Relaxed structures from a DFT study of the reaction MoO2Cl2 → MoO2Cl* + Cl* (dissociative adsorption) on bare MgO(100)

They can include metastable forms and reference structures, such as a clean host or a free molecule. Learned potentials proposed many of the starting structures, and made any amorphous part.

A slab (Cl2Mg48MoO50), relaxed in r2SCAN+rVV10 with the first 32 atoms held:
101
Lattice="11.8655 0 0 0 11.8655 0 0 0 22.5" pbc="T T F"
O 1.464 1.476 6
O 4.431 1.476 6
O 7.397 1.476 6
O 10.364 1.476 6
Mg 2.948 2.96 6.04
Mg 5.915 2.96 6.04
Mg 8.881 2.96 6.04
Mg 11.847 2.96 6.04
O 1.464 4.442 6
O 4.431 4.442 6
O 7.397 4.442 6
O 10.364 4.442 6
Mg 2.948 5.926 6.04
Mg 5.915 5.926 6.04
Mg 8.881 5.926 6.04
Mg 11.847 5.926 6.04
O 1.464 7.408 6
O 4.431 7.408 6
O 7.397 7.408 6
O 10.364 7.408 6
Mg 2.948 8.892 6.04
Mg 5.915 8.892 6.04
Mg 8.881 8.892 6.04
Mg 11.847 8.892 6.04
O 1.464 10.375 6
O 4.431 10.375 6
O 7.397 10.375 6
O 10.364 10.375 6
Mg 2.948 11.859 6.04
Mg 5.915 11.859 6.04
Mg 8.881 11.859 6.04
Mg 11.847 11.859 6.04
Mg 7.401 4.449 8.039
Mg 1.462 1.472 8.116
Mg 4.421 1.467 8.115
Mg 7.402 1.478 8.138
Mg 10.369 1.471 8.122
O 2.948 2.952 8.109
O 5.939 2.982 8.148
O 11.844 2.956 8.113
Mg 1.462 4.443 8.113
Mg 4.429 4.448 8.131
Mg 10.358 4.44 8.145
O 2.948 5.927 8.112
O 11.845 5.927 8.112
Mg 1.466 7.412 8.117
Mg 4.429 7.41 8.126
Mg 7.394 7.403 8.15
Mg 10.374 7.419 8.116
O 2.947 8.895 8.112
O 5.914 8.89 8.118
O 8.881 8.891 8.115
O 11.853 8.898 8.109
Mg 1.466 10.375 8.114
Mg 4.429 10.372 8.119
Mg 7.398 10.374 8.116
Mg 10.368 10.376 8.118
O 2.948 11.857 8.115
O 5.912 11.863 8.116
O 8.88 11.862 8.117
O 11.851 11.855 8.111
O 8.852 2.981 8.166
O 5.939 5.899 8.164
O 8.857 5.905 8.164
O 10.393 1.441 10.213
O 1.467 1.475 10.229
O 4.415 1.459 10.233
O 7.38 1.484 10.222
Mg 5.83 2.897 10.214
Mg 2.928 2.958 10.194
Mg 11.858 2.958 10.2
O 1.46 4.441 10.226
O 4.413 4.418 10.189
O 10.361 4.441 10.205
Mg 2.934 5.923 10.201
Mg 11.863 5.928 10.201
O 1.468 7.408 10.228
O 4.405 7.432 10.215
O 7.403 7.409 10.229
O 10.403 7.449 10.202
Mg 2.945 8.894 10.2
Mg 5.914 8.9 10.206
Mg 8.886 8.912 10.203
Mg 11.857 8.899 10.197
O 1.467 10.375 10.232
O 4.432 10.377 10.232
O 7.398 10.379 10.23
O 10.365 10.377 10.23
Mg 5.912 11.844 10.2
Mg 8.885 11.842 10.205
Mg 2.943 11.852 10.202
Mg 11.854 11.852 10.199
Mg 8.973 2.852 10.325
Mg 5.821 5.994 10.338
Mg 8.993 6.045 10.286
O 7.315 4.439 10.745
O 8.722 3.043 12.435
O 8.984 5.812 12.454
Mo 7.873 4.53 12.631
Cl 5.667 5.578 12.856
Cl 7.624 4.27 14.91

A slab (Cl2Mg48MoO50), relaxed in r2SCAN+rVV10 with the first 32 atoms held:
101
Lattice="11.8655 0 0 0 11.8655 0 0 0 22.5" pbc="T T F"
O 1.464 1.476 6
O 4.431 1.476 6
O 7.397 1.476 6
O 10.364 1.476 6
Mg 2.948 2.96 6.04
Mg 5.915 2.96 6.04
Mg 8.881 2.96 6.04
Mg 11.847 2.96 6.04
O 1.464 4.442 6
O 4.431 4.442 6
O 7.397 4.442 6
O 10.364 4.442 6
Mg 2.948 5.926 6.04
Mg 5.915 5.926 6.04
Mg 8.881 5.926 6.04
Mg 11.847 5.926 6.04
O 1.464 7.408 6
O 4.431 7.408 6
O 7.397 7.408 6
O 10.364 7.408 6
Mg 2.948 8.892 6.04
Mg 5.915 8.892 6.04
Mg 8.881 8.892 6.04
Mg 11.847 8.892 6.04
O 1.464 10.375 6
O 4.431 10.375 6
O 7.397 10.375 6
O 10.364 10.375 6
Mg 2.948 11.859 6.04
Mg 5.915 11.859 6.04
Mg 8.881 11.859 6.04
Mg 11.847 11.859 6.04
Mg 7.401 4.446 8.028
Mg 1.463 1.474 8.118
Mg 4.425 1.47 8.122
Mg 7.399 1.475 8.137
Mg 10.369 1.471 8.121
O 2.95 2.955 8.113
O 11.843 2.96 8.115
Mg 1.461 4.443 8.115
Mg 4.43 4.444 8.137
Mg 10.356 4.444 8.149
O 2.949 5.925 8.112
O 11.844 5.927 8.115
Mg 1.465 7.413 8.117
Mg 4.426 7.414 8.121
Mg 7.399 7.401 8.149
Mg 10.372 7.417 8.121
O 2.945 8.897 8.109
O 5.915 8.888 8.115
O 8.882 8.889 8.115
O 11.852 8.897 8.11
Mg 1.466 10.376 8.113
Mg 4.429 10.374 8.118
Mg 7.398 10.372 8.115
Mg 10.368 10.375 8.117
O 2.949 11.859 8.116
O 5.91 11.861 8.114
O 8.88 11.86 8.112
O 11.852 11.856 8.109
O 5.941 2.985 8.154
O 8.849 2.986 8.166
O 5.941 5.894 8.166
O 8.856 5.901 8.168
O 10.39 1.447 10.198
O 1.467 1.477 10.231
O 4.42 1.465 10.241
O 7.382 1.466 10.208
Mg 5.857 2.902 10.246
Mg 2.932 2.959 10.198
Mg 11.853 2.958 10.203
O 1.461 4.443 10.228
O 4.421 4.427 10.208
O 10.354 4.448 10.221
Mg -0.001 5.931 10.202
Mg 2.934 5.928 10.198
O 1.468 7.41 10.228
O 4.402 7.435 10.198
O 7.403 7.399 10.222
O 10.402 7.447 10.207
Mg 2.944 8.897 10.195
Mg 5.913 8.898 10.203
Mg 8.886 8.909 10.202
Mg 11.856 8.901 10.198
O 1.467 10.377 10.231
O 4.433 10.377 10.231
O 7.398 10.371 10.228
O 10.365 10.378 10.228
Mg 5.914 11.843 10.198
Mg 8.883 11.844 10.198
Mg 2.944 11.855 10.203
Mg 11.852 11.855 10.195
Mg 8.947 2.87 10.306
Mg 5.825 5.992 10.306
Mg 8.991 6.036 10.32
O 7.321 4.365 10.874
O 8.939 5.983 12.53
Cl 8.91 2.719 12.824
Mo 7.749 4.794 12.822
Cl 5.675 5.954 12.824
O 7.569 4.614 14.494

A slab (Cl2Mg48MoO50), relaxed in r2SCAN+rVV10 with the first 32 atoms held:
101
Lattice="11.8655 0 0 0 11.8655 0 0 0 22.5" pbc="T T F"
O 1.464 1.476 6
O 4.431 1.476 6
O 7.397 1.476 6
O 10.364 1.476 6
Mg 2.948 2.96 6.04
Mg 5.915 2.96 6.04
Mg 8.881 2.96 6.04
Mg 11.847 2.96 6.04
O 1.464 4.442 6
O 4.431 4.442 6
O 7.397 4.442 6
O 10.364 4.442 6
Mg 2.948 5.926 6.04
Mg 5.915 5.926 6.04
Mg 8.881 5.926 6.04
Mg 11.847 5.926 6.04
O 1.464 7.408 6
O 4.431 7.408 6
O 7.397 7.408 6
O 10.364 7.408 6
Mg 2.948 8.892 6.04
Mg 5.915 8.892 6.04
Mg 8.881 8.892 6.04
Mg 11.847 8.892 6.04
O 1.464 10.375 6
O 4.431 10.375 6
O 7.397 10.375 6
O 10.364 10.375 6
Mg 2.948 11.859 6.04
Mg 5.915 11.859 6.04
Mg 8.881 11.859 6.04
Mg 11.847 11.859 6.04
Mg 7.404 4.446 8.04
Mg 1.461 1.474 8.119
Mg 4.422 1.466 8.115
Mg 7.403 1.473 8.131
Mg 10.365 1.475 8.126
O 2.952 2.957 8.115
O 5.937 2.983 8.148
O 11.845 2.959 8.118
Mg 1.463 4.443 8.116
Mg 4.433 4.446 8.137
Mg 10.358 4.439 8.149
O 2.951 5.925 8.117
O 11.846 5.927 8.115
Mg 1.465 7.413 8.118
Mg 4.426 7.414 8.122
Mg 7.395 7.402 8.145
Mg 10.375 7.42 8.116
O 2.944 8.896 8.11
O 5.911 8.889 8.113
O 8.883 8.89 8.112
O 11.853 8.898 8.108
Mg 1.464 10.377 8.113
Mg 4.427 10.373 8.116
Mg 7.397 10.372 8.113
Mg 10.367 10.377 8.117
O 2.946 11.859 8.114
O 5.907 11.858 8.109
O 8.882 11.859 8.112
O 11.85 11.858 8.112
O 8.854 2.983 8.164
O 5.936 5.897 8.166
O 8.86 5.902 8.164
O 10.388 1.449 10.214
O 1.466 1.477 10.232
O 4.414 1.46 10.232
O 7.373 1.457 10.188
Mg 5.853 2.876 10.215
Mg 2.934 2.957 10.2
Mg 11.855 2.959 10.206
O 1.468 4.443 10.23
O 4.439 4.425 10.221
O 10.365 4.448 10.228
Mg 0.001 5.931 10.203
Mg 2.931 5.93 10.205
O 1.466 7.41 10.229
O 4.396 7.439 10.212
O 7.396 7.406 10.204
O 10.404 7.449 10.202
Mg 2.941 8.899 10.199
Mg 5.913 8.903 10.2
Mg 8.883 8.908 10.2
Mg 11.854 8.902 10.197
O 1.465 10.378 10.231
O 4.43 10.378 10.228
O 7.397 10.37 10.226
O 10.363 10.378 10.228
Mg 5.913 11.838 10.193
Mg 8.879 11.844 10.201
Mg 2.942 11.853 10.201
Mg 11.849 11.855 10.2
Mg 8.949 2.866 10.339
Mg 5.805 6.019 10.324
Mg 9 6.039 10.286
O 7.394 4.354 10.742
O 5.995 5.759 12.431
O 8.765 6.022 12.451
Mo 7.483 4.911 12.627
Cl 8.535 2.707 12.854
Cl 7.221 4.66 14.905

A slab (Cl2Mg48MoO50), relaxed in r2SCAN+rVV10 with the first 32 atoms held:
101
Lattice="11.8655 0 0 0 11.8655 0 0 0 22.5" pbc="T T F"
O 1.464 1.476 6
O 4.431 1.476 6
O 7.397 1.476 6
O 10.364 1.476 6
Mg 2.948 2.96 6.04
Mg 5.915 2.96 6.04
Mg 8.881 2.96 6.04
Mg 11.847 2.96 6.04
O 1.464 4.442 6
O 4.431 4.442 6
O 7.397 4.442 6
O 10.364 4.442 6
Mg 2.948 5.926 6.04
Mg 5.915 5.926 6.04
Mg 8.881 5.926 6.04
Mg 11.847 5.926 6.04
O 1.464 7.408 6
O 4.431 7.408 6
O 7.397 7.408 6
O 10.364 7.408 6
Mg 2.948 8.892 6.04
Mg 5.915 8.892 6.04
Mg 8.881 8.892 6.04
Mg 11.847 8.892 6.04
O 1.464 10.375 6
O 4.431 10.375 6
O 7.397 10.375 6
O 10.364 10.375 6
Mg 2.948 11.859 6.04
Mg 5.915 11.859 6.04
Mg 8.881 11.859 6.04
Mg 11.847 11.859 6.04
Mg 1.466 1.473 8.117
Mg 4.422 1.467 8.115
Mg 7.395 1.48 8.14
Mg 10.375 1.465 8.113
O 2.947 2.958 8.113
O 11.844 2.958 8.116
Mg 1.465 4.442 8.113
Mg 4.435 4.443 8.141
Mg 7.395 4.442 8.056
Mg 10.358 4.442 8.143
O 2.947 5.927 8.114
O 11.844 5.927 8.116
Mg 1.466 7.412 8.117
Mg 4.422 7.417 8.115
Mg 7.395 7.405 8.141
Mg 10.375 7.42 8.113
O 2.943 8.897 8.109
O 5.913 8.891 8.114
O 8.884 8.891 8.114
O 11.852 8.896 8.109
Mg 1.466 10.375 8.109
Mg 4.429 10.375 8.117
Mg 7.396 10.375 8.112
Mg 10.368 10.375 8.116
O 2.943 11.854 8.108
O 5.913 11.859 8.114
O 8.884 11.859 8.114
O 11.852 11.854 8.109
O 5.933 2.979 8.161
O 8.862 2.978 8.163
O 5.934 5.906 8.162
O 8.862 5.908 8.163
O 4.391 1.437 10.203
O 10.407 1.433 10.213
O 1.465 1.476 10.228
O 7.401 1.477 10.207
Mg 0.003 2.956 10.201
Mg 2.928 2.957 10.204
O 1.46 4.442 10.228
O 4.426 4.442 10.208
O 10.35 4.443 10.217
Mg 0.003 5.928 10.201
Mg 2.929 5.927 10.205
O 1.465 7.409 10.229
O 4.391 7.449 10.204
O 7.403 7.409 10.208
O 10.406 7.452 10.213
Mg 2.941 8.9 10.198
Mg 5.912 8.91 10.206
Mg 8.882 8.917 10.201
Mg 11.858 8.902 10.198
O 1.466 10.375 10.229
O 4.432 10.376 10.229
O 7.398 10.375 10.227
O 10.365 10.375 10.228
Mg 5.913 11.84 10.205
Mg 8.883 11.834 10.2
Mg 11.858 11.849 10.198
Mg 2.942 11.85 10.198
Mg 5.788 2.841 10.296
Mg 9.006 2.815 10.285
Mg 5.789 6.045 10.302
Mg 9.005 6.069 10.284
O 7.345 4.443 10.547
Mo 7.656 4.438 12.365
O 8.731 3.104 12.508
O 8.728 5.772 12.522
Cl 5.868 2.867 12.982
Cl 5.858 6.016 12.963
